Relaxed structures from a DFT study of a regular Ge-O bond near the interface of GeO2 on Ge(001)

They can include metastable forms and reference structures, such as a clean host or a free molecule. Learned potentials proposed many of the starting structures, and made any amorphous part.

A reaction's end (FGe124H7O63), relaxed in r2SCAN:
195
Lattice="11.3532 0 0 0 11.3532 0 0.4811 -0.3806 28.5721" pbc="T T T"
O 1.307 0.97 0.001
O 5.038 4.819 0.089
H 4.427 9.239 0.069
O 5.838 0.531 0.595
O 3.176 2.816 0.824
O 8.597 8.222 0.77
H 11.191 5.421 1.055
Ge 7.242 1.367 1.308
Ge 2.053 7.45 1.258
Ge 9.781 9.481 1.255
Ge 1.992 1.645 1.472
Ge 4.301 4.026 1.492
Ge 10.213 4.351 1.529
Ge 3.896 9.165 1.481
Ge 7.471 7.108 1.642
Ge 0.214 8.41 2.62
Ge 8.636 11.186 2.629
Ge 2.962 5.638 2.719
Ge 3.091 11.175 2.708
Ge 0.2 2.748 2.768
Ge 5.937 2.789 2.814
Ge 5.76 8.349 2.856
Ge 8.762 5.592 3.01
Ge 10.091 1.254 4.083
Ge 1.544 9.876 4.132
Ge 4.522 1.257 4.151
Ge 1.578 4.205 4.181
Ge 10.239 7.053 4.237
Ge 7.216 9.86 4.153
Ge 7.28 4.166 4.301
Ge 4.414 6.899 4.262
Ge 3.046 2.726 5.517
Ge 8.701 8.457 5.549
Ge 8.726 2.685 5.587
Ge 2.978 8.416 5.562
Ge 0.136 11.249 5.578
Ge 5.883 11.254 5.646
Ge 5.831 5.539 5.696
Ge 0.222 5.592 5.664
Ge 1.59 1.334 6.947
Ge 7.307 1.308 7.049
Ge 10.122 4.141 7.008
Ge 7.288 7.026 6.987
Ge 4.418 9.821 6.995
Ge 10.087 9.842 7.029
Ge 4.415 4.098 7.053
Ge 1.624 7.005 7.061
Ge 2.993 -0.093 8.375
Ge 0.201 2.734 8.416
Ge 5.864 2.709 8.45
Ge 8.684 5.581 8.388
Ge 0.159 8.409 8.434
Ge 5.856 8.416 8.418
Ge 8.697 -0.104 8.478
Ge 3.026 5.562 8.464
Ge 4.404 1.297 9.826
Ge 7.278 4.179 9.819
Ge 10.082 6.978 9.843
Ge 1.6 9.837 9.812
Ge 10.147 1.321 9.856
Ge 1.592 4.144 9.874
Ge 4.464 6.988 9.859
Ge 7.251 9.826 9.874
Ge 8.724 2.79 11.215
Ge 3.027 8.435 11.233
Ge 0.206 -0.126 11.256
Ge 5.784 -0.119 11.256
Ge 3.029 2.72 11.28
Ge 5.862 5.553 11.275
Ge 11.501 5.567 11.261
Ge 8.669 8.39 11.282
Ge 7.222 1.392 12.53
Ge 1.591 7.013 12.615
Ge 1.632 1.263 12.69
Ge 4.434 4.157 12.713
Ge 10.113 4.158 12.72
Ge 7.242 6.969 12.715
Ge 4.389 9.83 12.738
Ge 10.132 9.813 12.663
Ge 8.62 -0.037 13.866
Ge 5.883 2.718 14.095
Ge 11.577 2.686 14.063
Ge 2.962 5.601 14.057
Ge 8.693 5.596 14.143
Ge 5.779 8.37 14.128
Ge 11.582 8.39 14.109
Ge 3.001 -0.11 14.231
Ge 10.052 1.258 15.345
Ge 7.303 9.866 15.301
Ge 1.627 4.121 15.473
Ge 7.258 4.167 15.545
Ge 4.55 1.263 15.581
Ge 4.253 7.031 15.587
Ge 10.189 6.955 15.552
Ge 1.573 9.788 15.696
Ge 9.137 8.917 16.559
Ge 10.869 10.724 16.653
Ge 8.949 2.899 16.786
Ge 3.373 3.019 16.83
Ge 5.63 5.467 16.828
Ge 6.01 -0.218 16.889
Ge 11.365 5.268 16.892
O 10.12 4.087 17.337
Ge 2.937 8.417 17.259
O 4.494 4.253 17.478
H 6.896 0.646 17.785
O 6.424 6.421 18.101
H 0.611 5.658 18.218
O 8.389 8.871 18.172
O 2.646 2.309 18.274
O 10.682 0.1 18.363
H 10.007 0.819 18.393
O 8.63 2.064 18.353
Ge 4.679 9.729 18.38
O 2.046 7.489 18.544
O 10.617 7.463 19.326
O 3.876 11.03 19.259
O 0.856 9.796 19.429
O 6.789 3.8 19.499
O 5.493 8.715 19.592
Ge 6.341 7.189 19.679
Ge 0.879 8.078 19.734
Ge 9.161 8.397 19.672
Ge 2.596 2.888 19.922
Ge 8.273 2.888 19.881
O 1.072 3.717 20.056
O 3.857 4.047 20.217
Ge 10.99 10.85 20.225
O 9.588 3.922 20.335
F 10.303 1.153 20.42
O 7.924 7.424 20.408
Ge 5.521 4.345 20.613
O 9.595 9.822 20.577
O 5.58 6.078 20.802
Ge 3.833 0.193 20.919
O 2.667 1.498 20.983
O 7.902 1.802 21.181
Ge 11.101 3.791 21.201
O 5.428 0.755 21.338
O 1.211 7.681 21.406
O 0.567 -0.261 21.7
O 3.464 10.158 21.891
O 11.072 5.333 21.982
Ge 6.445 1.917 22.137
O 5.854 3.568 22.145
O 11.348 2.646 22.468
O 5.672 8.37 22.563
Ge 0.462 6.716 22.682
Ge 11.451 0.947 22.863
Ge 4.412 9.462 23.174
O 9.913 0.516 23.538
O 10.447 7.495 23.504
O 3.466 2.709 23.653
O 7.717 6.392 23.691
O 6.832 1.57 23.781
O 1.742 6.252 23.785
Ge 6.13 7.154 23.771
H 3.933 3.522 23.881
O 4.695 6.112 23.961
O 1.333 0.883 24.103
O 3.246 8.6 24.143
O 5.004 10.792 24.139
Ge 3.196 6.899 24.525
Ge 9.271 6.699 24.557
O 7.912 10.39 24.624
Ge 6.521 0.099 24.655
Ge 2.197 2.242 24.755
O 1.17 3.634 25.003
Ge 9.465 -0.202 25.061
O 10.088 5.225 25.06
O 6.067 8.228 25.166
O 10.559 9.841 25.448
Ge 11.278 4.328 25.991
O 8.795 7.643 25.975
H 9.314 0.787 26.191
O 2.939 1.606 26.214
O 3.075 6.611 26.25
O 6.377 0.662 26.309
Ge 7.152 8.01 26.502
O 1.752 10.219 26.483
O 10.42 3.003 26.773
O 0.501 7.766 26.819
Ge 11.559 9.481 26.815
Ge 2.704 0.158 27.14
O 0.774 5.169 27.281
O 6.453 6.596 27.25
Ge 1.736 6.65 27.404
O 6.966 9.443 27.492
O 4.218 10.72 27.543
O 8.166 4.356 27.644
Ge 5.959 10.903 27.573
Ge 9.401 3.225 28.196
O 10.78 9.912 28.335
Ge 6.982 5.405 28.421
O 8.632 1.66 28.511

A reaction's end (FGe124H7O63), relaxed in r2SCAN:
195
Lattice="11.3532 0 0 0 11.3532 0 0.4811 -0.3806 28.5721" pbc="T T T"
O 4.998 4.826 0.105
H 4.344 9.27 0.056
O 5.783 0.559 0.599
O 3.157 2.82 0.818
O 8.569 8.22 0.783
H 11.137 5.418 1.016
Ge 7.209 1.362 1.318
Ge 2.025 7.428 1.283
Ge 9.754 9.464 1.305
Ge 1.963 1.644 1.435
Ge 4.275 4.021 1.51
Ge 10.175 4.35 1.531
Ge 3.857 9.159 1.483
Ge 7.445 7.103 1.658
Ge 8.599 11.179 2.648
Ge 2.937 5.625 2.745
Ge 0.187 8.387 2.651
Ge 3.045 11.17 2.699
Ge 0.174 2.74 2.755
Ge 5.91 2.783 2.83
Ge 5.727 8.347 2.856
Ge 8.735 5.587 3.025
Ge 10.065 1.252 4.087
Ge 1.515 9.869 4.143
Ge 4.482 1.247 4.153
Ge 1.546 4.188 4.192
Ge 7.18 9.851 4.169
Ge 7.253 4.16 4.316
Ge 4.389 6.898 4.275
Ge 10.21 7.037 4.264
Ge 3.015 2.715 5.531
Ge 8.701 2.678 5.599
Ge 2.952 8.412 5.577
Ge 8.67 8.448 5.567
Ge 0.106 11.243 5.587
Ge 5.805 5.535 5.711
Ge 0.194 5.573 5.683
Ge 5.845 11.246 5.656
Ge 1.563 1.319 6.963
Ge 10.096 4.126 7.029
Ge 7.264 7.016 7.009
Ge 4.392 9.812 7.014
Ge 10.059 9.835 7.043
Ge 7.277 1.299 7.057
Ge 4.389 4.091 7.065
Ge 1.599 6.995 7.073
Ge 2.969 -0.102 8.395
Ge 0.174 2.716 8.434
Ge 8.662 5.569 8.408
Ge 5.83 8.407 8.437
Ge 11.489 8.399 8.447
Ge 8.669 -0.112 8.491
Ge 5.84 2.701 8.463
Ge 3 5.552 8.48
Ge 4.383 1.289 9.847
Ge 7.257 4.166 9.839
Ge 1.577 9.826 9.83
Ge 10.118 1.307 9.878
Ge 1.569 4.122 9.887
Ge 4.438 6.979 9.876
Ge 10.065 6.965 9.86
Ge 7.227 9.819 9.89
Ge 8.698 2.776 11.243
Ge 5.763 -0.126 11.28
Ge 11.538 -0.137 11.276
Ge 3.006 2.707 11.306
Ge 5.839 5.542 11.288
Ge 11.484 5.543 11.273
Ge 3.006 8.428 11.255
Ge 8.649 8.381 11.29
Ge 7.198 1.38 12.568
Ge 1.577 6.984 12.623
Ge 1.615 1.243 12.722
Ge 4.418 4.146 12.733
Ge 10.097 4.143 12.745
Ge 7.221 6.962 12.72
Ge 10.115 9.792 12.675
Ge 4.362 9.833 12.764
Ge 8.617 -0.049 13.884
Ge 5.848 2.712 14.135
Ge 11.562 2.668 14.096
Ge 2.968 5.605 14.085
Ge 8.661 5.584 14.148
Ge 11.559 8.345 14.102
Ge 5.765 8.367 14.133
Ge 2.964 -0.137 14.284
Ge 7.291 9.853 15.307
Ge 10.052 1.223 15.379
Ge 1.614 4.133 15.492
Ge 4.507 1.268 15.64
Ge 7.251 4.158 15.565
Ge 4.265 7.038 15.624
Ge 10.141 6.952 15.553
Ge 1.508 9.728 15.701
Ge 9.134 8.934 16.573
Ge 10.864 10.728 16.72
Ge 8.939 2.868 16.785
Ge 6.013 -0.218 16.889
Ge 3.376 3.095 16.89
Ge 11.33 5.27 16.885
Ge 5.655 5.49 16.877
O 10.124 4.051 17.322
Ge 2.928 8.418 17.287
F 2.012 0.436 17.408
O 4.494 4.305 17.55
H 6.913 0.623 17.792
H 2.213 1.197 18.006
H 0.57 5.648 18.223
O 6.411 6.438 18.183
O 8.396 8.812 18.197
O 8.447 2.161 18.343
O 10.679 0.092 18.353
O 2.615 2.505 18.437
Ge 4.688 9.748 18.39
O 2.102 7.435 18.597
O 4.019 -0.228 19.287
O 10.685 7.49 19.347
O 6.747 3.916 19.583
O 5.504 8.754 19.63
Ge 6.362 7.237 19.742
Ge 9.199 8.387 19.686
O 1.098 9.748 19.691
Ge 8.256 3.03 19.834
Ge 0.963 8.009 19.81
Ge 11.045 10.775 19.911
Ge 2.64 2.995 20.136
O 9.646 4.02 20.175
O 3.867 4.196 20.352
O 1.128 3.775 20.456
O 7.958 7.458 20.467
O 9.716 9.816 20.565
Ge 5.538 4.438 20.754
O 11.475 0.741 20.939
O 5.641 6.166 20.944
Ge 4.001 0.243 20.951
O 2.855 1.554 21.084
O 8.061 1.937 21.185
Ge 10.964 3.909 21.312
O 5.613 0.743 21.389
O 1.261 7.597 21.485
O 3.518 10.239 21.918
O 10.9 5.44 22.099
Ge 6.603 1.951 22.154
O 5.916 3.566 22.226
Ge 11.234 1.094 22.634
O 10.708 2.755 22.587
O 5.704 8.431 22.594
Ge 0.441 6.745 22.79
O 10.049 -0.004 23.235
Ge 4.44 9.51 23.204
O 3.392 2.843 23.59
O 10.465 7.573 23.625
O 1.286 0.969 23.671
O 7.723 6.435 23.713
O 7.011 1.552 23.785
Ge 6.134 7.191 23.785
O 1.723 6.259 23.883
H 3.913 3.548 23.995
O 4.69 6.154 23.966
O 3.24 8.638 24.126
O 5.04 10.846 24.163
Ge 2.097 2.225 24.582
Ge 9.257 6.738 24.616
Ge 3.201 6.944 24.557
O 7.935 10.364 24.637
Ge 6.577 0.114 24.671
Ge 9.539 -0.273 24.894
O 0.99 3.536 24.884
O 10.054 5.253 25.104
O 6.046 8.249 25.192
O 10.498 9.785 25.543
H 9.532 0.981 25.743
O 2.814 1.501 26.002
Ge 11.242 4.308 25.981
O 8.754 7.64 26.045
O 6.428 0.682 26.319
O 3.096 6.702 26.287
Ge 7.109 8.018 26.547
O 1.713 10.171 26.482
O 10.378 3.006 26.789
O 0.455 7.719 26.893
Ge 11.531 9.438 26.881
Ge 2.659 0.145 27.076
O 0.867 5.098 27.209
O 6.401 6.605 27.282
Ge 1.738 6.625 27.424
O 6.922 9.458 27.523
O 4.199 10.766 27.473
O 8.114 4.345 27.649
Ge 5.939 10.933 27.572
Ge 9.352 3.219 28.21
Ge 6.946 5.404 28.441
O 10.805 9.907 28.408
O 1.773 0.657 28.495
O 8.599 1.645 28.515

A reaction's end (FGe124H7O63), relaxed in r2SCAN:
195
Lattice="11.3532 0 0 0 11.3532 0 0.4811 -0.3806 28.5721" pbc="T T T"
O 4.994 4.819 0.108
H 4.346 9.261 0.061
O 5.782 0.558 0.588
O 3.145 2.818 0.823
O 8.558 8.223 0.793
H 11.132 5.423 1.023
Ge 7.203 1.363 1.309
Ge 2.019 7.425 1.277
Ge 9.743 9.465 1.313
Ge 1.95 1.643 1.438
Ge 4.266 4.019 1.511
Ge 10.167 4.351 1.525
Ge 3.849 9.156 1.484
Ge 7.433 7.101 1.656
Ge 0.182 8.386 2.649
Ge 8.588 11.182 2.649
Ge 2.929 5.627 2.743
Ge 3.037 11.169 2.698
Ge 0.164 2.744 2.754
Ge 5.903 2.78 2.827
Ge 5.718 8.345 2.857
Ge 8.726 5.585 3.022
Ge 10.054 1.256 4.086
Ge 1.506 9.871 4.143
Ge 4.473 1.248 4.152
Ge 1.536 4.192 4.19
Ge 7.169 9.852 4.167
Ge 7.244 4.16 4.314
Ge 4.38 6.899 4.276
Ge 10.201 7.038 4.26
Ge 3.005 2.719 5.528
Ge 8.692 2.68 5.599
Ge 2.944 8.414 5.577
Ge 8.661 8.45 5.563
Ge 0.095 11.248 5.585
Ge 5.798 5.537 5.709
Ge 0.185 5.576 5.682
Ge 5.835 11.248 5.655
Ge 1.551 1.328 6.961
Ge 10.086 4.13 7.028
Ge 7.255 7.021 7.007
Ge 4.382 9.815 7.013
Ge 10.048 9.838 7.039
Ge 7.269 1.3 7.055
Ge 4.38 4.095 7.063
Ge 1.59 6.998 7.072
Ge 2.956 -0.096 8.388
Ge 0.164 2.727 8.438
Ge 8.654 5.575 8.405
Ge 5.822 8.412 8.438
Ge 11.478 8.405 8.442
Ge 8.659 -0.111 8.492
Ge 5.831 2.705 8.458
Ge 2.995 5.558 8.481
Ge 4.369 1.295 9.837
Ge 7.247 4.171 9.832
Ge 1.566 9.832 9.822
Ge 10.108 1.311 9.877
Ge 1.562 4.137 9.892
Ge 4.432 6.984 9.881
Ge 10.056 6.973 9.856
Ge 7.216 9.823 9.897
Ge 8.684 2.779 11.237
Ge 5.739 -0.12 11.275
Ge 11.532 -0.132 11.272
Ge 3.002 2.715 11.301
Ge 5.834 5.542 11.29
Ge 11.482 5.57 11.279
Ge 2.993 8.44 11.25
Ge 8.642 8.382 11.294
Ge 7.163 1.396 12.558
Ge 1.573 7.018 12.642
Ge 1.615 1.245 12.715
Ge 10.094 4.149 12.723
Ge 4.404 4.155 12.735
Ge 7.219 6.957 12.725
Ge 10.11 9.8 12.672
Ge 4.343 9.838 12.768
Ge 8.581 -0.052 13.849
Ge 5.82 2.715 14.146
Ge 11.577 2.695 14.067
Ge 2.959 5.616 14.086
Ge 8.678 5.579 14.146
Ge 5.743 8.36 14.122
Ge 11.564 8.392 14.139
Ge 2.961 -0.113 14.303
Ge 10.022 1.261 15.297
Ge 7.271 9.842 15.28
Ge 1.634 4.125 15.49
Ge 7.229 4.176 15.553
Ge 10.175 6.929 15.552
Ge 4.253 7.046 15.63
Ge 4.495 1.275 15.681
Ge 1.528 9.774 15.78
Ge 9.087 8.866 16.531
Ge 10.747 10.716 16.599
Ge 8.922 2.878 16.74
Ge 3.359 3.099 16.938
Ge 11.351 5.248 16.897
Ge 5.673 5.516 16.884
Ge 6.002 11.103 16.879
O 10.073 4.082 17.269
Ge 2.921 8.384 17.332
O 4.556 4.286 17.524
H 6.9 0.584 17.792
O 6.491 6.426 18.178
O 8.419 8.826 18.181
O 10.076 -0.181 18.322
O 8.643 2.05 18.337
H 0.556 5.573 18.26
H 9.576 0.687 18.357
O 2.489 2.698 18.407
Ge 4.707 9.701 18.395
O 2.102 7.339 18.575
F 0.961 0.602 18.694
O 4.045 -0.239 19.23
O 10.676 7.449 19.274
O 6.872 3.832 19.522
O 1.172 9.662 19.522
O 5.519 8.711 19.63
Ge 6.467 7.242 19.74
Ge 9.291 8.492 19.674
Ge 8.364 2.947 19.84
Ge 0.939 7.955 19.772
Ge 11.308 10.919 19.765
Ge 2.673 3.001 20.108
O 9.784 3.893 20.143
O 3.987 4.134 20.314
O 8.029 7.584 20.477
O 10.003 9.838 20.518
O 1.261 3.843 20.672
Ge 5.652 4.382 20.695
Ge 4.016 0.234 20.897
O 5.804 6.105 20.917
O 11.43 0.765 21.016
O 2.901 1.553 21.049
O 8.125 1.825 21.152
O 5.646 0.689 21.338
Ge 11.025 3.877 21.38
O 1.22 7.58 21.459
O 3.526 10.219 21.853
Ge 6.654 1.874 22.115
O 10.835 5.431 22.108
O 6.036 3.514 22.168
O 5.685 8.394 22.57
Ge 11.166 1.073 22.695
O 10.684 2.755 22.665
Ge 0.396 6.741 22.77
Ge 4.42 9.485 23.155
O 9.951 0.02 23.309
O 3.391 2.781 23.596
O 10.431 7.573 23.619
O 1.228 0.936 23.728
O 7.695 6.405 23.716
O 7.031 1.479 23.753
Ge 6.104 7.159 23.77
O 4.651 6.132 23.943
O 1.679 6.258 23.869
H 3.864 3.533 23.971
O 3.21 8.624 24.074
O 5.013 10.816 24.127
Ge 3.165 6.936 24.527
Ge 2.079 2.198 24.587
Ge 9.232 6.725 24.608
Ge 6.545 0.072 24.66
O 7.891 10.307 24.7
O 1.02 3.551 24.895
Ge 9.485 -0.304 24.963
O 10.046 5.252 25.11
O 6.001 8.216 25.179
O 10.493 9.763 25.554
H 9.452 0.914 25.86
O 2.793 1.484 26.016
Ge 11.241 4.305 25.973
O 8.722 7.627 26.036
O 6.369 0.675 26.296
O 3.066 6.716 26.263
Ge 7.076 8.011 26.527
O 1.708 10.138 26.513
O 10.374 3.002 26.78
O 11.775 7.705 26.94
Ge 11.515 9.425 26.9
Ge 2.637 0.132 27.089
O 0.857 5.09 27.215
O 6.376 6.605 27.287
Ge 1.728 6.617 27.418
O 6.888 9.449 27.509
O 4.175 10.762 27.509
O 8.107 4.348 27.645
Ge 5.915 10.929 27.565
Ge 9.348 3.222 28.199
Ge 6.936 5.404 28.435
O 10.781 9.916 28.418
O 1.748 0.653 28.506
O 8.594 1.65 28.51

A reaction's end (FGe124H7O63), relaxed in HSE06:
195
Lattice="11.3532 0 0 0 11.3532 0 0.4811 -0.3806 28.5721" pbc="T T T"
O 5.005 4.847 0.145
H 4.33 9.296 0.074
O 5.805 0.544 0.585
O 8.582 8.238 0.819
O 3.16 2.828 0.858
H 11.161 5.425 1.03
Ge 7.208 1.352 1.327
Ge 2.028 7.426 1.298
Ge 9.767 9.474 1.336
Ge 1.97 1.651 1.459
Ge 4.279 4.029 1.532
Ge 10.189 4.36 1.54
Ge 3.857 9.165 1.505
Ge 7.456 7.114 1.665
Ge 0.195 8.388 2.67
Ge 3.046 11.175 2.722
Ge 8.603 11.186 2.668
Ge 0.178 2.746 2.768
Ge 5.913 2.778 2.838
Ge 2.941 5.632 2.763
Ge 5.735 8.35 2.867
Ge 8.742 5.592 3.032
Ge 10.07 1.259 4.1
Ge 4.487 1.251 4.168
Ge 1.55 4.194 4.204
Ge 1.52 9.872 4.16
Ge 7.185 9.855 4.182
Ge 7.26 4.161 4.32
Ge 4.396 6.905 4.287
Ge 10.216 7.04 4.276
Ge 3.021 2.722 5.539
Ge 8.709 2.685 5.607
Ge 2.96 8.419 5.587
Ge 8.677 8.453 5.574
Ge 0.11 11.249 5.598
Ge 5.814 5.538 5.716
Ge 0.2 5.579 5.694
Ge 5.852 11.251 5.667
Ge 1.57 1.329 6.97
Ge 10.102 4.134 7.037
Ge 7.273 7.021 7.012
Ge 4.4 9.818 7.023
Ge 10.065 9.841 7.05
Ge 7.285 1.306 7.062
Ge 4.395 4.097 7.07
Ge 1.607 7.001 7.078
Ge 2.977 -0.093 8.399
Ge 0.182 2.727 8.44
Ge 8.67 5.579 8.414
Ge 0.143 8.406 8.45
Ge 5.843 8.413 8.44
Ge 8.675 -0.104 8.495
Ge 5.847 2.708 8.466
Ge 3.009 5.559 8.483
Ge 4.392 1.296 9.85
Ge 7.262 4.175 9.838
Ge 1.587 9.833 9.829
Ge 10.124 1.317 9.877
Ge 1.578 4.136 9.892
Ge 4.45 6.985 9.875
Ge 10.073 6.977 9.864
Ge 7.237 9.826 9.895
Ge 8.703 2.785 11.239
Ge 3.022 8.436 11.249
Ge 0.191 -0.129 11.267
Ge 5.774 -0.12 11.281
Ge 3.016 2.719 11.303
Ge 5.847 5.55 11.288
Ge 11.494 5.562 11.278
Ge 8.663 8.394 11.298
Ge 7.204 1.39 12.566
Ge 1.595 7.006 12.625
Ge 1.618 1.252 12.705
Ge 4.423 4.158 12.733
Ge 10.101 4.155 12.735
Ge 7.231 6.971 12.716
Ge 10.13 9.812 12.681
Ge 4.379 9.832 12.764
Ge 8.627 -0.032 13.887
Ge 5.85 2.717 14.127
Ge 11.568 2.68 14.073
Ge 2.97 5.612 14.083
Ge 8.674 5.598 14.141
Ge 0.238 8.383 14.106
Ge 5.782 8.367 14.138
Ge 2.974 -0.122 14.256
Ge 7.31 9.861 15.305
Ge 10.064 1.252 15.375
Ge 1.623 4.119 15.474
Ge 7.256 4.163 15.547
Ge 10.182 6.962 15.527
Ge 4.502 1.264 15.618
Ge 4.276 7.035 15.619
Ge 1.553 9.765 15.715
Ge 9.174 8.935 16.545
Ge 10.888 10.757 16.713
Ge 8.954 2.901 16.779
Ge 6.024 -0.195 16.869
Ge 3.335 3.039 16.893
Ge 11.35 5.271 16.864
Ge 5.641 5.455 16.863
O 10.1 4.11 17.324
Ge 2.97 8.425 17.282
O 4.487 4.255 17.498
H 6.916 0.725 17.688
H 0.615 5.658 18.186
O 6.438 6.377 18.157
O 8.457 8.751 18.156
O 8.467 2.175 18.326
O 10.82 0.097 18.358
O 2.542 2.461 18.366
Ge 4.73 9.758 18.393
O 2.126 7.417 18.551
O 4.006 -0.257 19.292
O 10.711 7.455 19.322
O 6.686 3.863 19.557
O 5.465 8.671 19.58
Ge 6.378 7.202 19.699
Ge 9.228 8.361 19.66
O 1.164 9.692 19.659
Ge 8.197 3.011 19.816
Ge 0.988 7.959 19.778
F 7.392 10.867 19.808
Ge 11.133 10.729 19.903
Ge 2.576 2.946 20.034
H 7.618 0.275 20.31
O 9.544 3.992 20.274
O 3.817 4.133 20.329
O 1.058 3.714 20.386
O 7.967 7.445 20.422
O 9.828 9.747 20.543
Ge 5.476 4.42 20.707
Ge 3.926 0.23 20.947
O 5.624 6.139 20.88
O 11.536 0.658 20.97
O 2.808 1.553 21.047
O 7.901 1.808 21.074
Ge 10.945 3.863 21.306
O 5.481 0.767 21.502
O 1.255 7.539 21.452
O 3.488 10.225 21.932
O 10.937 5.372 22.123
Ge 6.516 1.969 22.171
O 5.928 3.605 22.192
Ge 11.289 1.051 22.646
O 10.691 2.681 22.551
O 5.677 8.412 22.594
Ge 0.442 6.715 22.771
Ge 4.432 9.506 23.203
O 10.129 -0.056 23.266
O 10.456 7.528 23.599
O 1.338 0.995 23.68
O 3.421 2.885 23.651
O 7.707 6.424 23.698
O 6.992 1.571 23.777
Ge 6.12 7.176 23.774
O 1.725 6.273 23.873
H 3.889 3.631 24.034
O 4.677 6.149 23.971
O 3.254 8.633 24.145
O 5.059 10.821 24.166
Ge 2.115 2.252 24.608
Ge 9.241 6.715 24.594
Ge 3.196 6.943 24.56
O 7.942 10.401 24.611
Ge 6.577 0.128 24.664
Ge 9.552 -0.279 24.902
O 0.973 3.531 24.898
O 10.035 5.244 25.115
O 6.047 8.223 25.18
O 10.45 9.78 25.623
H 9.547 0.996 25.721
O 2.807 1.535 26.037
Ge 11.228 4.309 25.987
O 8.733 7.617 26.014
O 6.428 0.673 26.314
O 3.08 6.688 26.285
Ge 7.102 8.004 26.532
O 1.681 10.236 26.472
O 10.372 3.016 26.806
O 0.493 7.755 26.944
Ge 11.539 9.462 26.917
Ge 2.663 0.168 27.09
O 0.843 5.119 27.204
O 6.412 6.602 27.292
Ge 1.743 6.622 27.436
O 6.9 9.447 27.492
O 4.2 10.778 27.465
Ge 5.937 10.927 27.564
O 8.108 4.331 27.691
Ge 9.357 3.218 28.229
O 1.797 0.659 28.52
Ge 6.95 5.41 28.453
O 10.847 9.916 28.458
O 8.622 1.648 28.556
